Relaxed structures: P21212 Pd7Se4(010) on P-3m1 TiS2(0001)

3 cells of Pd7Se4(010) on 11 of TiS2(0001), with [10-1] along [5-4-10]; the film is strained by +3.0% and −3.4% in the plane and +0.9% along its normal. The learned potential PET-MAD placed the film on the substrate, for up to three pairs of terminations. DFT then relaxed up to 6 Å on each side of the interface, with the rest of the substrate held and the rest of the film rigid, and the same atoms of each slab alone.

The interface (63 Pd, 88 S, 36 Se and 44 Ti atoms), relaxed in r2SCAN+rVV10:
231
Lattice="-1.7061 8.8651 0 -11.9426 -2.955 0 0 0 50.4" pbc="T T F"
S -10.238 -1.976 7.108
S -11.944 0.979 7.108
S -8.532 0.979 7.108
S -5.12 0.979 7.108
S -1.708 0.979 7.108
S -10.238 3.934 7.108
S -6.826 3.934 7.108
S -3.414 3.934 7.108
S -8.532 6.889 7.108
S -5.12 6.889 7.108
S -1.708 6.889 7.108
Ti -10.242 -0.013 8.519
Ti -6.829 -0.013 8.519
Ti -3.417 -0.013 8.519
Ti -11.947 2.942 8.519
Ti -8.535 2.942 8.519
Ti -5.123 2.942 8.519
Ti -1.711 2.942 8.519
Ti -10.242 5.897 8.519
Ti -6.829 5.897 8.519
Ti -3.417 5.897 8.519
Ti -1.711 8.852 8.519
S -11.944 -0.99 9.923
S -8.532 -0.99 9.923
S -5.12 -0.99 9.923
S -10.238 1.965 9.923
S -6.826 1.965 9.923
S -3.414 1.965 9.923
S -11.944 4.92 9.923
S -8.532 4.92 9.923
S -5.12 4.92 9.923
S -1.708 4.92 9.923
S -3.414 7.875 9.923
S -10.236 -1.97 12.834
S -11.943 0.985 12.834
S -8.53 0.985 12.834
S -5.118 0.985 12.834
S -1.706 0.985 12.834
S -10.236 3.94 12.834
S -6.824 3.94 12.834
S -3.412 3.94 12.834
S -8.53 6.895 12.834
S -5.118 6.895 12.834
S -1.706 6.895 12.834
Ti -10.236 0 14.24
Ti -6.824 0 14.24
Ti -3.412 0 14.24
Ti 0 0 14.24
Ti -11.943 2.955 14.24
Ti -8.53 2.955 14.24
Ti -5.118 2.955 14.24
Ti -1.706 2.955 14.24
Ti -10.236 5.91 14.24
Ti -6.824 5.91 14.24
Ti -3.412 5.91 14.24
S -11.943 -0.985 15.647
S -8.53 -0.985 15.647
S -5.118 -0.985 15.647
S -10.236 1.97 15.647
S -6.824 1.97 15.647
S -3.412 1.97 15.647
S -11.943 4.925 15.647
S -8.53 4.925 15.647
S -5.118 4.925 15.647
S -1.706 4.925 15.647
S -3.412 7.88 15.647
S -10.236 -1.97 18.557
S -11.943 0.985 18.557
S -8.53 0.985 18.557
S -5.118 0.985 18.557
S -1.706 0.985 18.557
S -10.236 3.94 18.557
S -6.824 3.94 18.557
S -3.412 3.94 18.557
S -8.53 6.895 18.557
S -5.118 6.895 18.557
S -1.706 6.895 18.557
Ti -10.236 0 19.964
Ti -6.824 0 19.964
Ti -3.412 0 19.964
Ti 0 0 19.964
Ti -11.943 2.955 19.964
Ti -8.53 2.955 19.964
Ti -5.118 2.955 19.964
Ti -1.706 2.955 19.964
Ti -10.236 5.91 19.964
Ti -6.824 5.91 19.964
Ti -3.412 5.91 19.964
S -11.943 -0.985 21.371
S -8.53 -0.985 21.371
S -5.118 -0.985 21.371
S -10.236 1.97 21.371
S -6.824 1.97 21.371
S -3.412 1.97 21.371
S -11.943 4.925 21.371
S -8.53 4.925 21.371
S -5.118 4.925 21.371
S -1.706 4.925 21.371
S -3.412 7.88 21.371
S -8.62 1.031 24.228
S -5.114 1.028 24.199
S -1.694 0.994 24.219
S -10.257 -1.981 24.303
S -11.969 1.024 24.328
S -6.861 3.985 24.26
S -3.42 3.954 24.266
S -5.106 6.849 24.261
S -1.67 6.825 24.332
S -8.57 6.879 24.253
S -10.305 3.939 24.415
Ti -6.873 0.066 25.508
Ti -3.402 -0.023 25.558
Ti -8.494 2.971 25.644
Ti -5.144 2.98 25.61
Ti -1.746 8.822 25.634
Ti -10.316 -0.007 25.679
Ti -1.724 2.944 25.66
Ti -3.394 5.898 25.697
Ti -10.255 5.952 25.689
Ti -6.828 5.964 25.69
Ti -11.955 2.946 25.902
S -5.162 -0.853 26.952
S -6.863 1.976 27.028
S -3.461 7.881 27.041
S -12.012 -1.068 27.085
S -8.464 -0.918 27.065
S -3.491 1.92 27.052
S -8.521 5.026 27.142
S -10.164 1.86 27.191
S -5.137 4.869 27.165
S -1.767 4.887 27.176
S -12 4.99 27.236
Pd -1.916 2.474 28.685
Pd -10.783 3.491 28.708
Pd -9.837 -0.075 28.835
Pd -7.223 6.661 28.771
Pd -6.47 4.067 29.152
Pd -3.176 8.237 29.338
Se -8.72 3.737 30.12
Pd -12.466 5.012 30.139
Se -5.426 7.695 30.087
Se -9.024 -1.976 30.206
Se -11.992 -0.08 30.159
Pd -7.305 -0.092 30.166
Se -5.62 1.948 30.152
Pd -3.847 3.929 30.16
Se -2.215 6.028 30.188
Pd -3.319 1.177 30.8
Pd -11.875 2.212 30.953
Pd -8.485 6.015 31.051
Pd -9.204 1.689 31.319
Pd -0.628 0.864 31.446
Pd -5.755 5.689 31.384
Se -2.862 3.1 32.313
Se -6.29 -0.827 32.352
Pd -6.575 1.648 32.413
Se -11.395 4.124 32.381
Pd -3.136 5.618 32.44
Pd -9.959 -2.271 32.472
Pd -3.918 -0.763 32.8
Pd -12.447 0.253 32.883
Pd -9.021 4.021 32.854
Se -6.595 4.04 32.935
Se -3.208 8.029 32.933
Se -10.023 0.116 32.954
Pd -4.25 1.902 33.874
Pd -12.773 2.898 33.91
Pd -9.34 6.803 33.904
Pd -8.174 0.707 34.396
Pd -4.762 4.647 34.396
Pd -13.292 5.632 34.396
Pd -2.392 -0.003 35.234
Pd -10.923 0.982 35.234
Se -0.649 1.952 35.181
Se -9.179 2.937 35.181
Pd -7.511 4.922 35.234
Se -5.767 6.877 35.181
Se -6.001 1.138 35.345
Se -2.589 5.078 35.345
Se -11.119 6.063 35.345
Pd -6.245 -1.172 36.14
Pd -2.833 2.768 36.14
Pd -11.363 3.753 36.14
Pd -8.962 -0.799 36.633
Pd -5.55 3.141 36.633
Pd -2.138 7.082 36.633
Se -3.282 0.778 37.519
Se -11.813 1.763 37.519
Se -8.4 5.703 37.519
Pd -11.623 -0.7 37.554
Pd -8.211 3.24 37.554
Pd -4.799 7.18 37.554
Pd -5.643 0.75 38.069
Se -8.095 0.86 38.137
Pd -2.231 4.69 38.069
Se -4.683 4.8 38.137
Pd -10.762 5.675 38.069
Se -13.214 5.785 38.137
Pd -1.953 2.032 39.087
Pd -10.483 3.017 39.087
Pd -7.071 6.957 39.087
Pd -9.982 0.24 39.564
Pd -6.57 4.18 39.564
Pd -3.158 8.12 39.564
Se -8.939 -1.967 40.345
Se -5.526 1.973 40.345
Se -2.114 5.913 40.345
Pd -7.204 -0.014 40.4
Pd -3.791 3.926 40.4
Pd -12.322 4.911 40.4
Se -12.151 -0.185 40.561
Se -8.739 3.755 40.561
Se -5.327 7.695 40.561
Pd -3.35 1.209 41.318
Pd -11.88 2.194 41.318
Pd -8.468 6.134 41.318
Pd -0.675 0.678 41.792
Pd -9.206 1.663 41.792
Pd -5.793 5.603 41.792
Pd -9.925 -2.257 42.581
Pd -6.513 1.683 42.581
Pd -3.1 5.623 42.581
Se -6.397 -0.762 42.756
Se -2.985 3.178 42.756
Se -11.516 4.163 42.756
Pd -3.985 -0.807 43.025
Pd -12.515 0.178 43.025
Pd -9.103 4.118 43.025
Se -10.105 0.039 43.334
Se -6.692 3.978 43.334
Se -3.28 7.918 43.334

The strained slab of P21212 Pd7Se4(010) alone (63 Pd and 36 Se atoms), relaxed in r2SCAN+rVV10:
99
Lattice="-1.7061 8.8651 0 -11.9426 -2.955 0 0 0 28" pbc="T T F"
Pd -2.344 2.065 6.756
Pd -10.874 3.05 6.756
Pd -7.462 6.99 6.755
Pd -9.99 0.409 7.232
Pd -6.578 4.35 7.232
Pd -3.166 8.29 7.232
Se -12.279 -0.128 7.698
Se -8.867 3.812 7.699
Se -5.454 7.752 7.699
Se -9.142 -1.817 7.832
Se -5.73 2.123 7.832
Se -2.318 6.063 7.832
Pd -7.385 0.024 8.061
Pd -3.973 3.964 8.061
Pd -12.504 4.949 8.06
Pd -3.581 1.09 8.864
Pd -12.112 2.075 8.864
Pd -8.7 6.015 8.863
Pd -0.702 0.968 9.256
Pd -9.232 1.953 9.256
Pd -5.82 5.893 9.257
Pd -9.978 -2.211 10.2
Se -6.318 -0.822 10.201
Pd -6.566 1.729 10.2
Se -2.905 3.118 10.201
Se -11.436 4.103 10.201
Pd -3.154 5.669 10.2
Pd -3.965 -0.739 10.782
Pd -12.495 0.246 10.782
Se -10.053 0.207 10.765
Se -6.64 4.147 10.765
Pd -9.083 4.186 10.782
Se -3.228 8.087 10.765
Pd -4.28 1.937 11.749
Pd -12.81 2.922 11.75
Pd -9.398 6.862 11.749
Pd -8.183 0.729 12.24
Pd -4.771 4.669 12.24
Pd -13.301 5.654 12.24
Se -0.657 1.974 13.025
Se -9.188 2.959 13.025
Se -5.776 6.899 13.025
Pd -2.401 0.019 13.077
Pd -10.931 1.004 13.077
Pd -7.519 4.944 13.077
Se -6.01 1.16 13.188
Se -2.598 5.1 13.188
Se -11.128 6.085 13.188
Pd -6.254 -1.15 13.983
Pd -2.841 2.79 13.983
Pd -11.372 3.775 13.983
Pd -8.971 -0.777 14.476
Pd -5.559 3.163 14.476
Pd -2.146 7.103 14.476
Pd -11.632 -0.678 15.398
Se -3.291 0.799 15.362
Se -11.822 1.784 15.362
Pd -8.22 3.262 15.398
Se -8.409 5.724 15.362
Pd -4.808 7.202 15.398
Pd -5.652 0.772 15.912
Pd -2.24 4.712 15.912
Pd -10.771 5.697 15.912
Se -8.104 0.882 15.98
Se -4.692 4.822 15.98
Se -13.223 5.807 15.98
Pd -1.962 2.053 16.93
Pd -10.492 3.038 16.93
Pd -7.08 6.978 16.93
Pd -9.991 0.262 17.407
Pd -6.579 4.202 17.407
Pd -3.167 8.142 17.407
Se -8.947 -1.945 18.189
Pd -7.212 0.008 18.244
Se -5.535 1.995 18.189
Pd -3.8 3.948 18.244
Pd -12.331 4.933 18.244
Se -2.123 5.935 18.189
Se -12.16 -0.164 18.405
Se -8.748 3.776 18.405
Se -5.336 7.716 18.405
Pd -3.359 1.23 19.162
Pd -11.889 2.215 19.162
Pd -8.477 6.155 19.162
Pd -0.684 0.699 19.635
Pd -9.215 1.684 19.635
Pd -5.802 5.624 19.635
Pd -9.934 -2.235 20.425
Pd -6.522 1.705 20.425
Pd -3.109 5.645 20.425
Se -6.406 -0.74 20.599
Se -2.994 3.2 20.599
Se -11.525 4.185 20.599
Pd -3.994 -0.785 20.868
Pd -12.524 0.2 20.868
Pd -9.112 4.14 20.868
Se -10.114 0.06 21.178
Se -6.701 4 21.178
Se -3.289 7.94 21.178

The interface (63 Pd, 88 S, 36 Se and 44 Ti atoms), relaxed in r2SCAN+rVV10:
231
Lattice="-1.7061 8.8651 0 -11.9426 -2.955 0 0 0 50.4" pbc="T T F"
S -10.238 -1.976 6.96
S -11.944 0.979 6.96
S -8.532 0.979 6.96
S -5.12 0.979 6.96
S -1.708 0.979 6.96
S -10.238 3.934 6.96
S -6.826 3.934 6.96
S -3.414 3.934 6.96
S -8.532 6.889 6.96
S -5.12 6.889 6.96
S -1.708 6.889 6.96
Ti -10.242 -0.013 8.371
Ti -6.829 -0.013 8.371
Ti -3.417 -0.013 8.371
Ti -11.947 2.942 8.371
Ti -8.535 2.942 8.371
Ti -5.123 2.942 8.371
Ti -1.711 2.942 8.371
Ti -10.242 5.897 8.371
Ti -6.829 5.897 8.371
Ti -3.417 5.897 8.371
Ti -1.711 8.852 8.371
S -11.944 -0.99 9.775
S -8.532 -0.99 9.775
S -5.12 -0.99 9.775
S -10.238 1.965 9.775
S -6.826 1.965 9.775
S -3.414 1.965 9.775
S -11.944 4.92 9.775
S -8.532 4.92 9.775
S -5.12 4.92 9.775
S -1.708 4.92 9.775
S -3.414 7.875 9.775
S -10.236 -1.97 12.686
S -11.943 0.985 12.686
S -8.53 0.985 12.686
S -5.118 0.985 12.686
S -1.706 0.985 12.686
S -10.236 3.94 12.686
S -6.824 3.94 12.686
S -3.412 3.94 12.686
S -8.53 6.895 12.686
S -5.118 6.895 12.686
S -1.706 6.895 12.686
Ti -10.236 0 14.092
Ti -6.824 0 14.092
Ti -3.412 0 14.092
Ti 0 0 14.092
Ti -11.943 2.955 14.092
Ti -8.53 2.955 14.092
Ti -5.118 2.955 14.092
Ti -1.706 2.955 14.092
Ti -10.236 5.91 14.092
Ti -6.824 5.91 14.092
Ti -3.412 5.91 14.092
S -11.943 -0.985 15.499
S -8.53 -0.985 15.499
S -5.118 -0.985 15.499
S -10.236 1.97 15.499
S -6.824 1.97 15.499
S -3.412 1.97 15.499
S -11.943 4.925 15.499
S -8.53 4.925 15.499
S -5.118 4.925 15.499
S -1.706 4.925 15.499
S -3.412 7.88 15.499
S -10.236 -1.97 18.41
S -11.943 0.985 18.41
S -8.53 0.985 18.41
S -5.118 0.985 18.41
S -1.706 0.985 18.41
S -10.236 3.94 18.41
S -6.824 3.94 18.41
S -3.412 3.94 18.41
S -8.53 6.895 18.41
S -5.118 6.895 18.41
S -1.706 6.895 18.41
Ti -10.236 0 19.816
Ti -6.824 0 19.816
Ti -3.412 0 19.816
Ti 0 0 19.816
Ti -11.943 2.955 19.816
Ti -8.53 2.955 19.816
Ti -5.118 2.955 19.816
Ti -1.706 2.955 19.816
Ti -10.236 5.91 19.816
Ti -6.824 5.91 19.816
Ti -3.412 5.91 19.816
S -11.943 -0.985 21.223
S -8.53 -0.985 21.223
S -5.118 -0.985 21.223
S -10.236 1.97 21.223
S -6.824 1.97 21.223
S -3.412 1.97 21.223
S -11.943 4.925 21.223
S -8.53 4.925 21.223
S -5.118 4.925 21.223
S -1.706 4.925 21.223
S -3.412 7.88 21.223
S -10.251 -1.994 24.109
S -11.922 0.962 24.084
S -8.538 0.976 24.091
S -1.739 0.977 24.138
S -10.273 3.933 24.057
S -6.807 3.96 24.111
S -3.419 3.997 24.113
S -8.539 6.88 24.055
S -1.722 6.903 24.114
S -5.095 1.027 24.174
S -5.126 6.949 24.17
Ti -6.817 -0.057 25.405
Ti -8.602 2.997 25.41
Ti -10.219 -0.037 25.502
Ti -0.035 0.028 25.504
Ti -11.966 2.918 25.469
Ti -1.685 2.987 25.48
Ti -5.058 3.065 25.504
Ti -10.244 5.906 25.498
Ti -6.861 5.924 25.51
Ti -3.415 5.982 25.542
Ti -3.43 0.022 25.605
S -6.841 1.981 26.83
S -11.958 -0.966 26.904
S -8.497 -1.022 26.911
S -10.158 1.944 26.946
S -11.931 4.843 26.936
S -8.563 4.898 26.852
S -1.676 4.932 26.874
S -5.215 -0.969 26.991
S -3.421 2.064 26.972
S -5.212 4.975 26.997
S -3.385 7.91 26.983
Pd -6.721 -0.822 29.172
Se -7.114 1.605 29.152
Pd -3.214 2.716 29.239
Se -10.421 -1.993 29.326
Pd -11.953 4.449 29.336
Se -3.358 5.248 29.45
Pd -9.504 1.869 29.458
Pd -5.745 5.47 29.626
Se -3.173 0.329 29.721
Se -11.902 1.94 29.677
Se -8.212 5.67 29.705
Pd -0.789 0.726 29.873
Pd -5.611 2.855 30.571
Pd -8.946 -0.918 30.791
Pd -2.252 6.917 30.787
Pd -1.759 4.085 31.135
Pd -5.09 0.146 31.161
Pd -10.113 5.181 31.17
Pd -10.924 0.975 31.918
Se -9.252 2.88 31.868
Se -5.809 6.775 31.941
Se -0.66 1.98 31.998
Pd -7.415 4.847 31.969
Pd -2.379 -0.14 32.077
Se -3.912 3.606 32.119
Se -12.326 4.707 32.089
Se -7.204 -0.205 32.222
Pd -10.4 -1.86 32.919
Pd -7.037 2.109 32.877
Pd -3.634 5.951 32.955
Pd -4.33 1.653 33.403
Pd -12.837 2.664 33.37
Pd -9.405 6.599 33.428
Se -9.998 0.091 34.289
Pd -1.657 1.569 34.325
Pd -10.188 2.554 34.325
Se -6.586 4.031 34.289
Pd -6.775 6.494 34.325
Se -3.173 7.971 34.289
Pd -7.637 0.119 34.839
Pd -4.224 4.059 34.839
Pd -12.755 5.044 34.839
Se -5.185 0.009 34.907
Se -1.772 3.949 34.907
Se -10.303 4.934 34.907
Pd -11.338 -1.117 35.859
Pd -7.926 2.823 35.859
Pd -4.514 6.763 35.859
Pd -3.332 0.645 36.354
Pd -11.862 1.63 36.354
Pd -8.45 5.57 36.354
Se -7.75 -1.063 37.149
Se -4.338 2.877 37.149
Se -12.868 3.862 37.149
Pd -6.075 0.92 37.195
Pd -2.663 4.86 37.195
Pd -11.193 5.845 37.195
Se -1.159 1.08 37.303
Se -9.69 2.065 37.303
Se -6.277 6.005 37.303
Pd -9.931 -0.244 38.102
Pd -6.519 3.696 38.102
Pd -3.106 7.636 38.102
Pd -4.124 -0.824 38.554
Pd -0.712 3.116 38.554
Pd -9.243 4.101 38.554
Pd -6.778 -0.757 39.416
Pd -3.366 3.183 39.416
Pd -11.896 4.168 39.416
Se -10.338 -2.211 39.513
Se -6.926 1.729 39.513
Se -3.513 5.669 39.513
Pd -0.808 0.742 40.018
Pd -9.339 1.727 40.018
Pd -5.927 5.667 40.018
Se -3.328 0.824 40.093
Se -11.859 1.809 40.093
Se -8.446 5.749 40.093
Pd -8.89 -1 41.077
Pd -5.478 2.94 41.077
Pd -2.066 6.88 41.077
Pd -5.223 -0.081 41.494
Pd -1.811 3.86 41.494
Pd -10.342 4.845 41.494
Pd -2.415 -0.302 42.193
Pd -10.946 0.683 42.193
Pd -7.533 4.623 42.193
Se -0.659 1.691 42.348
Se -9.19 2.676 42.348
Se -5.778 6.616 42.348
Se -7.283 -0.352 42.779
Se -3.871 3.588 42.779
Se -12.401 4.573 42.779
Pd -10.377 -1.914 43.071
Pd -6.965 2.026 43.071
Pd -3.553 5.966 43.071
Pd -4.324 1.39 43.485
Pd -12.855 2.375 43.485
Pd -9.443 6.315 43.485

The strained slab of P21212 Pd7Se4(010) alone (63 Pd and 36 Se atoms), relaxed in r2SCAN+rVV10:
99
Lattice="-1.7061 8.8651 0 -11.9426 -2.955 0 0 0 28" pbc="T T F"
Se -10.388 -2.334 6.799
Se -6.975 1.606 6.799
Se -3.563 5.545 6.8
Pd -6.752 -0.813 7.119
Pd -3.34 3.126 7.119
Pd -11.871 4.113 7.119
Se -3.164 0.716 7.39
Se -11.694 1.703 7.39
Se -8.282 5.642 7.39
Pd -0.733 0.65 7.556
Pd -9.263 1.635 7.556
Pd -5.851 5.575 7.556
Pd -9.07 -1.081 8.406
Pd -5.658 2.858 8.406
Pd -2.246 6.798 8.407
Pd -5.045 0.195 8.875
Pd -1.633 4.134 8.875
Pd -10.163 5.12 8.875
Se -0.668 1.911 9.687
Se -9.199 2.896 9.687
Se -5.787 6.836 9.687
Se -7.255 -0.277 9.822
Pd -2.358 -0.088 9.755
Pd -10.889 0.897 9.755
Se -3.843 3.663 9.822
Se -12.373 4.649 9.822
Pd -7.476 4.837 9.755
Pd -10.436 -1.906 10.641
Pd -7.023 2.034 10.641
Pd -3.611 5.974 10.641
Pd -4.301 1.663 11.111
Pd -12.831 2.648 11.11
Pd -9.419 6.588 11.111
Se -9.98 0.077 12.002
Pd -1.64 1.555 12.038
Pd -10.17 2.54 12.038
Se -6.568 4.017 12.002
Pd -6.758 6.48 12.038
Se -3.156 7.957 12.002
Se -5.167 -0.006 12.621
Pd -7.619 0.105 12.552
Se -1.755 3.934 12.621
Pd -4.207 4.045 12.552
Se -10.285 4.92 12.621
Pd -12.737 5.03 12.552
Pd -11.321 -1.131 13.572
Pd -7.909 2.809 13.572
Pd -4.496 6.749 13.572
Pd -3.314 0.631 14.067
Pd -11.845 1.616 14.067
Pd -8.433 5.556 14.067
Se -7.733 -1.077 14.863
Pd -6.058 0.906 14.909
Se -4.321 2.863 14.863
Se -12.851 3.848 14.863
Pd -2.645 4.846 14.909
Pd -11.176 5.831 14.909
Se -1.142 1.065 15.017
Se -9.672 2.051 15.017
Se -6.26 5.99 15.017
Pd -9.913 -0.258 15.815
Pd -6.501 3.682 15.815
Pd -3.089 7.622 15.815
Pd -4.107 -0.838 16.267
Pd -0.695 3.102 16.267
Pd -9.225 4.087 16.267
Pd -6.76 -0.771 17.13
Pd -3.348 3.169 17.13
Pd -11.879 4.154 17.13
Se -10.32 -2.225 17.226
Se -6.908 1.715 17.226
Se -3.496 5.655 17.226
Pd -0.791 0.728 17.731
Pd -9.321 1.713 17.731
Pd -5.909 5.653 17.731
Se -3.311 0.81 17.806
Se -11.841 1.795 17.806
Se -8.429 5.735 17.806
Pd -8.873 -1.014 18.791
Pd -5.461 2.926 18.791
Pd -2.049 6.866 18.791
Pd -5.206 -0.095 19.207
Pd -1.794 3.845 19.207
Pd -10.324 4.83 19.207
Pd -2.398 -0.316 19.906
Pd -10.928 0.669 19.906
Pd -7.516 4.609 19.906
Se -0.642 1.677 20.061
Se -9.172 2.662 20.061
Se -5.76 6.602 20.061
Se -7.265 -0.366 20.492
Se -3.853 3.574 20.492
Se -12.384 4.559 20.492
Pd -10.36 -1.928 20.784
Pd -6.948 2.012 20.784
Pd -3.535 5.952 20.784
Pd -4.307 1.376 21.198
Pd -12.837 2.361 21.198
Pd -9.425 6.301 21.198
